Relaxed structures: R-3c LaCuO3(01-12) on P4/nmm Ba2OTe(001)

4 cells of LaCuO3(01-12) on 5 of Ba2OTe(001), with [2-1-10] along [120]; the film is strained by +4.4% and +3.1% in the plane and −2.6% along its normal. The learned potential PET-MAD placed the film on the substrate, for up to three pairs of terminations. DFT then relaxed up to 6 Å on each side of the interface, with the rest of the substrate held and the rest of the film rigid, and the same atoms of each slab alone.

The interface (40 Ba, 24 Cu, 24 La, 92 O and 20 Te atoms), relaxed in r2SCAN+rVV10:
200
Lattice="5.0417 10.0835 0 -10.0835 5.0417 0 0 0 43.2" pbc="T T F"
Ba -5.038 2.524 7.518
Ba 0.003 2.524 7.518
Ba -5.038 7.565 7.518
Ba 0.003 7.565 7.518
Ba -5.038 12.607 7.518
Te -7.561 5.045 7.839
Te -2.519 5.045 7.839
Te 2.523 5.045 7.839
Te -2.519 10.087 7.839
Te 2.523 10.087 7.839
O -5.037 2.526 9.898
O 0.005 2.526 9.898
O -5.037 7.567 9.898
O 0.005 7.567 9.898
O -5.037 12.609 9.898
Ba -2.528 2.521 10.799
Ba -5.048 5.042 10.804
Ba -0.006 5.042 10.804
Ba -7.57 7.563 10.799
Ba -2.528 7.563 10.799
Ba 2.514 7.563 10.799
Ba -5.048 10.083 10.804
Ba -0.006 10.083 10.804
Ba 5.036 10.083 10.804
Ba -2.528 12.605 10.799
O -7.563 5.042 11.68
O -2.521 5.042 11.68
O 2.521 5.042 11.68
O -2.521 10.084 11.68
O 2.521 10.084 11.68
Te -5.042 2.521 13.765
Te 0 2.521 13.765
Te -5.042 7.563 13.765
Te 0 7.563 13.765
Te -5.042 12.604 13.765
Ba -7.563 5.042 14.119
Ba -2.521 5.042 14.119
Ba 2.521 5.042 14.119
Ba -2.521 10.084 14.119
Ba 2.521 10.084 14.119
Ba -5.042 2.521 17.433
Ba 0 2.521 17.433
Ba -5.042 7.563 17.433
Ba 0 7.563 17.433
Ba -5.042 12.604 17.433
Te -7.563 5.042 17.787
Te -2.521 5.042 17.787
Te 2.521 5.042 17.787
Te -2.521 10.084 17.787
Te 2.521 10.084 17.787
O -5.042 2.521 19.872
O 0 2.521 19.872
O -5.042 7.563 19.872
O 0 7.563 19.872
O -5.042 12.604 19.872
Ba -2.541 2.539 20.746
Ba -10.056 5.039 20.687
Ba -0.042 5.048 20.692
Ba -7.542 7.495 20.748
Ba -2.582 7.545 20.696
Ba -5.135 10.091 20.739
Ba -2.534 12.52 20.733
Ba -5.084 5 20.765
Ba 2.525 7.59 20.76
Ba 0.003 10.085 20.804
O -7.615 4.868 21.627
O 2.398 5.007 21.557
O -2.538 5.072 21.608
O -2.588 10.001 21.587
O 2.587 10.078 21.614
Te 0.149 2.495 23.441
Te -5.299 7.454 23.463
Te 0.086 12.447 23.519
Te -5.175 12.58 23.566
Te -0.04 7.705 23.747
Ba 2.378 5.006 24.14
Ba -2.864 9.944 24.106
Ba -2.851 5.182 24.215
Ba 2.756 10.522 24.176
Ba -7.286 4.659 24.266
O -5.264 10.934 24.697
O -0.153 2.055 25.395
O 0.198 8.141 25.711
O -5.022 5.036 25.929
O -2.475 3.269 26.027
O 2.729 7.168 26.039
Cu -4.388 2.818 26.116
Cu -0.637 3.865 26.125
Cu -5.428 6.875 26.071
Cu -1.581 7.665 26.203
O 1.128 4.404 26.338
O -1.181 5.674 26.319
O -3.34 7.267 26.307
Cu -9.43 5.423 26.43
O -7.681 6.093 26.367
Cu 2.068 8.88 26.4
Cu -6.116 10.794 26.416
O -5.946 8.71 26.451
O 1.397 10.663 26.487
O 3.934 9.803 26.575
O -2.289 10.122 26.626
O -1.165 12.524 26.577
Cu -2.879 11.882 26.685
O -3.561 13.625 26.708
O -4.412 11.235 27.377
La 0.754 6.311 27.87
La -7.83 7.988 27.913
La -1.903 1.63 28.026
O -4.165 3.144 28.035
La -6.651 4.351 27.998
La -2.992 5.287 27.979
O -5.481 6.549 28.012
La -4.04 8.925 28.016
La -0.385 10.344 28.039
O -1.42 7.999 28.079
O -6.925 10.703 28.073
O -0.777 3.828 28.18
O -9.503 6.053 28.2
O 1.712 8.671 28.232
La -5.624 13.101 28.179
O -1.225 12.189 29.703
O -3.6 13.617 29.74
O 1.415 4.656 29.789
O -1.032 5.966 29.787
O -3.551 7.126 29.8
O -6.02 8.624 29.796
O 3.838 9.805 29.849
O 1.399 11.102 29.788
Cu -3.08 11.731 29.916
Cu -4.359 2.878 29.951
Cu -0.547 4.108 30.011
Cu -9.389 5.496 29.988
Cu -5.523 6.704 29.963
Cu -1.723 7.869 29.968
Cu 1.943 9.142 30.031
O -2.559 9.855 30.031
Cu -6.809 10.447 29.971
O -7.464 6.145 30.108
O -2.495 3.567 30.202
O -5.039 4.758 30.154
O -4.935 11.214 30.217
O 2.603 7.278 30.278
O 0.032 8.635 30.305
O 0.011 2.299 30.363
La -1.793 1.622 31.74
La -6.834 4.143 31.74
La -3.037 5.431 31.738
La 0.728 6.664 31.74
La -8.079 7.952 31.738
La -4.314 9.184 31.74
La -0.516 10.472 31.738
La -5.558 12.993 31.738
O -4.54 2.593 31.892
O -0.431 4.532 31.892
O -9.581 5.114 31.892
O -5.472 7.053 31.892
O -2.019 7.635 31.892
O 2.09 9.574 31.892
O -7.06 10.156 31.892
O -2.951 12.095 31.892
O 0.354 2.259 33.51
O -2.258 3.338 33.514
O -4.688 4.78 33.51
O -7.3 5.859 33.514
O 2.875 7.301 33.51
O 0.263 8.38 33.514
O -2.167 9.822 33.51
O -4.779 10.901 33.514
Cu -4.418 2.919 33.757
Cu -0.608 4.238 33.757
Cu -9.46 5.44 33.757
Cu -5.65 6.759 33.757
Cu -1.898 7.961 33.757
Cu 1.913 9.28 33.757
Cu -6.939 10.482 33.757
Cu -3.129 11.801 33.757
O 1.053 5.102 34.024
O -1.589 6.119 34.031
O -3.989 7.623 34.024
O -6.63 8.64 34.031
O 3.574 10.144 34.024
O 0.932 11.161 34.031
O -1.468 12.665 34.024
O -4.109 13.682 34.031
La -2.046 1.918 35.377
La -7.088 4.439 35.377
La -3.426 5.46 35.374
La 0.475 6.959 35.377
La -8.468 7.981 35.374
La -4.567 9.48 35.377
La -0.906 10.502 35.374
La -5.947 13.023 35.374
O -4.096 3.216 35.723
O -0.647 3.804 35.719
O -9.138 5.737 35.723
O -5.689 6.324 35.719
O -1.576 8.257 35.723
O 1.874 8.845 35.719
O -6.617 10.778 35.723
O -3.168 11.366 35.719

The strained slab of R-3c LaCuO3(01-12) alone (24 Cu, 24 La and 72 O atoms), relaxed in r2SCAN+rVV10:
120
Lattice="5.0417 10.0835 0 -10.0835 5.0417 0 0 0 23.04" pbc="T T F"
Cu -4.343 2.887 6.784
Cu -0.568 4.134 6.785
Cu -9.384 5.408 6.784
Cu -5.61 6.655 6.784
Cu -1.822 7.929 6.784
Cu 1.952 9.175 6.785
Cu -6.863 10.45 6.784
Cu -3.089 11.697 6.785
O 0.079 2.233 6.889
O -2.434 3.51 6.89
O -4.963 4.754 6.888
O -7.476 6.03 6.89
O 2.6 7.275 6.888
O 0.087 8.551 6.891
O -2.441 9.796 6.888
O -4.954 11.072 6.89
O 1.307 4.768 6.994
O -1.204 6.048 6.994
O -3.735 7.289 6.993
O -6.246 8.569 6.994
O 3.827 9.81 6.993
O 1.316 11.09 6.994
O -1.215 12.331 6.994
O -3.726 13.611 6.994
La -1.818 1.634 8.418
La -6.86 4.155 8.418
La -3.093 5.387 8.418
La 0.704 6.675 8.418
La -8.135 7.907 8.418
La -4.338 9.197 8.418
La -0.573 10.429 8.418
La -5.615 12.95 8.418
O -4.268 3.059 8.727
O -0.657 3.969 8.726
O -9.311 5.581 8.727
O -5.699 6.489 8.726
O -1.749 8.101 8.727
O 1.865 9.01 8.726
O -6.79 10.623 8.727
O -3.178 11.53 8.726
O 1.343 4.688 10.424
O -1.119 6.067 10.419
O -3.699 7.208 10.424
O -6.161 8.588 10.419
O 3.864 9.729 10.424
O 1.402 11.109 10.419
O -1.178 12.25 10.424
O -3.639 13.63 10.419
Cu -4.36 2.874 10.544
Cu -0.569 4.155 10.544
Cu -9.402 5.395 10.544
Cu -5.611 6.676 10.543
Cu -1.84 7.917 10.544
Cu 1.952 9.196 10.544
Cu -6.881 10.437 10.544
Cu -3.09 11.717 10.544
O 0.002 2.244 10.772
O -2.489 3.563 10.769
O -5.04 4.764 10.772
O -7.53 6.085 10.769
O 2.522 7.285 10.772
O 0.032 8.605 10.768
O -2.519 9.806 10.772
O -5.01 11.126 10.768
La -1.831 1.603 12.277
La -6.873 4.124 12.277
La -3.075 5.412 12.275
La 0.69 6.645 12.277
La -8.117 7.933 12.275
La -4.352 9.166 12.277
La -0.555 10.454 12.275
La -5.596 12.975 12.275
O -4.578 2.575 12.43
O -0.469 4.513 12.43
O -9.619 5.095 12.43
O -5.51 7.034 12.43
O -2.057 7.616 12.43
O 2.052 9.555 12.43
O -7.098 10.137 12.43
O -2.99 12.076 12.43
O 0.316 2.24 14.047
O -4.726 4.761 14.047
O 2.837 7.282 14.047
O -2.205 9.803 14.047
O -2.296 3.32 14.051
O -7.338 5.841 14.051
O 0.225 8.362 14.051
O -4.817 10.883 14.051
Cu -4.457 2.901 14.295
Cu -0.646 4.22 14.295
Cu -9.498 5.421 14.295
Cu -5.688 6.741 14.295
Cu -1.936 7.942 14.295
Cu 1.875 9.262 14.295
Cu -6.978 10.463 14.295
Cu -3.167 11.782 14.295
O 1.015 5.084 14.562
O -1.627 6.101 14.568
O -4.027 7.604 14.562
O -6.668 8.621 14.568
O 3.535 10.125 14.562
O 0.894 11.142 14.568
O -1.506 12.646 14.562
O -4.148 13.663 14.568
La -2.084 1.899 15.914
La -7.126 4.42 15.914
La -3.465 5.441 15.912
La 0.437 6.941 15.914
La -8.507 7.962 15.912
La -4.605 9.462 15.914
La -0.944 10.483 15.912
La -5.986 13.004 15.912
O -4.135 3.197 16.26
O -0.685 3.785 16.257
O -9.176 5.718 16.26
O -5.727 6.306 16.257
O -1.614 8.239 16.26
O 1.836 8.827 16.257
O -6.656 10.76 16.26
O -3.206 11.348 16.257

The interface (40 Ba, 24 Cu, 24 La, 92 O and 20 Te atoms), relaxed in r2SCAN+rVV10:
200
Lattice="5.0417 10.0835 0 -10.0835 5.0417 0 0 0 43.2" pbc="T T F"
Ba -5.038 2.524 7.053
Ba 0.003 2.524 7.053
Ba -5.038 7.565 7.053
Ba 0.003 7.565 7.053
Ba -5.038 12.607 7.053
Te -7.561 5.045 7.375
Te -2.519 5.045 7.375
Te 2.523 5.045 7.375
Te -2.519 10.087 7.375
Te 2.523 10.087 7.375
O -5.037 2.526 9.433
O 0.005 2.526 9.433
O -5.037 7.567 9.433
O 0.005 7.567 9.433
O -5.037 12.609 9.433
Ba -2.528 2.521 10.335
Ba -5.048 5.042 10.339
Ba -0.006 5.042 10.339
Ba -7.57 7.563 10.335
Ba -2.528 7.563 10.335
Ba 2.514 7.563 10.335
Ba -5.048 10.083 10.339
Ba -0.006 10.083 10.339
Ba 5.036 10.083 10.339
Ba -2.528 12.605 10.335
O -7.563 5.042 11.216
O -2.521 5.042 11.216
O 2.521 5.042 11.216
O -2.521 10.084 11.216
O 2.521 10.084 11.216
Te -5.042 2.521 13.3
Te 0 2.521 13.3
Te -5.042 7.563 13.3
Te 0 7.563 13.3
Te -5.042 12.604 13.3
Ba -7.563 5.042 13.655
Ba -2.521 5.042 13.655
Ba 2.521 5.042 13.655
Ba -2.521 10.084 13.655
Ba 2.521 10.084 13.655
Ba -5.042 2.521 16.969
Ba 0 2.521 16.969
Ba -5.042 7.563 16.969
Ba 0 7.563 16.969
Ba -5.042 12.604 16.969
Te -7.563 5.042 17.323
Te -2.521 5.042 17.323
Te 2.521 5.042 17.323
Te -2.521 10.084 17.323
Te 2.521 10.084 17.323
O -5.042 2.521 19.407
O 0 2.521 19.407
O -5.042 7.563 19.407
O 0 7.563 19.407
O -5.042 12.604 19.407
Ba -0.006 0.004 20.282
Ba -2.512 2.562 20.265
Ba -5.02 5.058 20.332
Ba 0.015 5.053 20.284
Ba -7.562 7.582 20.301
Ba -2.511 7.568 20.308
Ba 2.524 7.59 20.252
Ba -5.031 10.086 20.269
Ba 0.006 10.089 20.298
Ba -2.517 12.592 20.343
O -7.519 10.095 21.04
O 2.54 10.159 21.051
O -2.507 5.081 21.165
O -7.557 5.032 21.251
O -2.532 10.083 21.251
Te 0.045 7.652 23.243
Te -5.024 7.519 23.412
Te -5.044 12.668 23.408
Te 0.062 2.623 23.452
Te -0.084 12.565 23.479
Ba -7.599 5.042 23.593
Ba 2.562 5.191 23.551
Ba 2.467 10.149 23.567
Ba -2.402 5.078 23.666
Ba -2.554 9.978 23.654
O -7.186 10.293 26.04
O -1.668 5.783 26.09
O 2.501 10.486 26.063
O -2.597 8.739 26.597
O 0.469 1.074 26.803
O -5.08 3.917 26.794
La -0.224 7.512 26.806
O -3.24 13.099 26.768
O -6.119 7.612 26.867
La -2.335 2.453 26.978
La 1.576 3.66 26.994
La -3.691 6.505 27.024
La 4.174 9.084 26.97
La -5.088 9.999 26.995
La -1.139 11.786 27.039
La -7.325 5.133 27.292
O 1.988 8.221 28.042
O -0.462 9.601 28.091
O -0.542 3.355 28.232
O -5.665 12.005 28.221
O 0.769 5.75 28.339
O -2.981 4.531 28.423
O -2.984 10.949 28.355
Cu -1.114 5.125 28.537
Cu 2.604 6.413 28.473
Cu -2.344 9.005 28.526
Cu 1.441 10.045 28.489
O 0.894 11.914 28.524
Cu 0.222 1.331 28.697
Cu -4.777 3.923 28.685
O -1.696 6.94 28.722
O -8.063 6.98 28.721
O 3.406 10.743 28.717
Cu -3.596 12.687 28.658
O -5.448 5.852 28.767
Cu -6.12 7.645 28.762
O -4.188 8.379 28.802
O -6.821 9.541 28.762
O -6.564 3.287 28.942
O -4.16 14.45 28.931
O -2.109 9.216 30.426
O 0.165 1.752 30.513
O -4.495 4.058 30.522
O -1.167 4.862 30.547
O 2.721 6.71 30.524
O 1.249 9.862 30.517
O -3.869 12.338 30.487
La -2.235 2.61 30.644
La -3.446 6.306 30.636
O -6.354 7.463 30.574
La 0.27 7.624 30.631
La 1.507 3.825 30.665
La -7.275 5.132 30.744
La 4.016 8.814 30.667
La -4.77 10.117 30.65
La -0.95 11.35 30.65
O 0.87 5.62 32.135
O -1.565 7.056 32.132
O -4.172 8.14 32.135
O -6.606 9.577 32.132
O 3.391 10.661 32.135
O 0.956 12.098 32.132
O -1.651 13.182 32.135
O -4.086 14.618 32.132
Cu 0.188 1.347 32.406
Cu -4.853 3.868 32.406
Cu -1.076 5.119 32.406
Cu 2.709 6.388 32.406
Cu -6.118 7.64 32.406
Cu -2.332 8.909 32.406
Cu 1.444 10.161 32.406
Cu -3.597 12.682 32.406
O -0.621 3.177 32.566
O -3.023 4.671 32.564
O -5.663 5.698 32.566
O -8.065 7.192 32.564
O 1.899 8.219 32.566
O -0.503 9.713 32.564
O -3.142 10.739 32.566
O -5.544 12.234 32.564
O 0.075 1.104 34.21
O -4.967 3.625 34.21
O -0.96 5.361 34.21
O 2.596 6.146 34.21
O -6.002 7.881 34.21
O -2.446 8.667 34.21
O 1.56 10.402 34.21
O -3.481 12.923 34.21
La -2.365 2.606 34.483
La 1.427 3.887 34.484
La -7.406 5.127 34.483
La -3.615 6.408 34.484
La 0.156 7.648 34.483
La 3.948 8.929 34.484
La -4.886 10.169 34.483
La -1.094 11.45 34.484
O -0.456 3.241 35.905
O -2.979 4.502 35.905
O -5.498 5.762 35.905
O -8.021 7.023 35.905
O 2.065 8.283 35.905
O -0.458 9.544 35.905
O -2.977 10.804 35.905
O -5.5 12.065 35.905
O 0.792 5.781 36.061
O -1.733 7.022 36.066
O -4.25 8.302 36.061
O -6.774 9.543 36.066
O 3.313 10.823 36.061
O 0.788 12.064 36.066
O -1.729 13.344 36.061
O -4.254 14.585 36.066
Cu 0.164 1.345 36.159
Cu -4.878 3.866 36.159
Cu -1.089 5.144 36.158
Cu 2.685 6.387 36.159
Cu -6.13 7.665 36.158
Cu -2.357 8.908 36.159
Cu 1.432 10.186 36.158
Cu -3.609 12.707 36.158

The strained slab of R-3c LaCuO3(01-12) alone (24 Cu, 24 La and 72 O atoms), relaxed in r2SCAN+rVV10:
120
Lattice="5.0417 10.0835 0 -10.0835 5.0417 0 0 0 23.04" pbc="T T F"
O 0.254 0.994 6.785
O -4.773 3.506 6.78
O -1.142 5.561 6.776
O 2.774 6.038 6.785
O -6.201 8.092 6.772
O -2.25 8.55 6.781
O 1.378 10.599 6.777
O -3.681 13.131 6.772
La -2.494 2.578 7.212
La 1.602 3.99 7.219
La -7.543 5.102 7.21
La -3.43 6.509 7.218
La 0.029 7.62 7.212
La 4.122 9.032 7.219
La -5.022 10.146 7.21
La -0.911 11.549 7.218
O -0.475 3.396 8.335
O -5.516 5.92 8.318
O 2.047 8.438 8.338
O -2.996 10.961 8.321
O -3.068 4.483 8.613
O -8.111 7.003 8.613
O -0.547 9.525 8.616
O -5.591 12.045 8.615
Cu 0.194 1.411 8.713
Cu -4.846 3.933 8.707
Cu -1.073 5.14 8.709
Cu 2.715 6.453 8.714
Cu -6.116 7.662 8.702
Cu -2.325 8.975 8.708
Cu 1.449 10.181 8.709
Cu -3.595 12.703 8.703
O -1.583 0.807 8.795
O -6.625 3.329 8.782
O 0.938 5.848 8.795
O -4.103 8.371 8.781
O -1.669 6.907 8.996
O -6.712 9.429 8.997
O 0.852 11.949 8.996
O -4.191 14.47 8.997
O 0.218 1.752 10.573
O -4.828 4.274 10.569
O -1.081 4.765 10.567
O 2.738 6.793 10.574
O -6.116 7.284 10.563
O -2.308 9.315 10.57
O 1.44 9.807 10.568
O -3.596 12.326 10.563
La -2.22 2.599 10.782
La 1.486 3.836 10.8
La -7.262 5.12 10.781
La -3.556 6.355 10.8
La 0.3 7.641 10.782
La 4.007 8.877 10.8
La -4.741 10.162 10.781
La -1.035 11.397 10.8
O -4.075 2.041 12.227
O -9.117 4.562 12.227
O 0.881 5.646 12.23
O -1.554 7.083 12.227
O -4.161 8.167 12.23
O -6.596 9.604 12.227
O 3.402 10.688 12.23
O -1.64 13.209 12.23
Cu 0.199 1.374 12.501
Cu -4.843 3.895 12.501
Cu -1.066 5.146 12.501
Cu 2.72 6.415 12.501
Cu -6.107 7.667 12.501
Cu -2.322 8.936 12.501
Cu 1.455 10.188 12.501
Cu -3.587 12.709 12.501
O -0.611 3.204 12.661
O -3.013 4.699 12.659
O -5.652 5.725 12.661
O -8.055 7.219 12.659
O 1.91 8.246 12.661
O -0.492 9.74 12.659
O -3.132 10.767 12.661
O -5.534 12.261 12.659
O 0.086 1.131 14.305
O -4.956 3.652 14.305
O -0.95 5.388 14.305
O 2.607 6.173 14.305
O -5.991 7.909 14.305
O -2.435 8.694 14.305
O 1.571 10.429 14.305
O -3.471 12.95 14.305
La -2.354 2.633 14.578
La 1.437 3.914 14.579
La -7.396 5.154 14.578
La -3.604 6.435 14.579
La 0.167 7.675 14.578
La 3.958 8.956 14.579
La -4.875 10.196 14.578
La -1.083 11.477 14.579
O -0.446 3.268 16
O -2.968 4.529 16
O -5.487 5.789 16
O -8.01 7.05 16
O 2.075 8.31 16
O -0.448 9.571 16
O -2.966 10.831 16
O -5.489 12.092 16
O 0.803 5.808 16.156
O -1.722 7.05 16.161
O -4.239 8.329 16.156
O -6.764 9.57 16.161
O 3.324 10.85 16.156
O 0.799 12.091 16.161
O -1.718 13.371 16.156
O -4.243 14.612 16.161
Cu 0.174 1.372 16.254
Cu -4.867 3.893 16.254
Cu -1.078 5.171 16.253
Cu 2.695 6.414 16.254
Cu -6.12 7.692 16.253
Cu -2.346 8.935 16.254
Cu 1.443 10.213 16.253
Cu -3.599 12.734 16.253
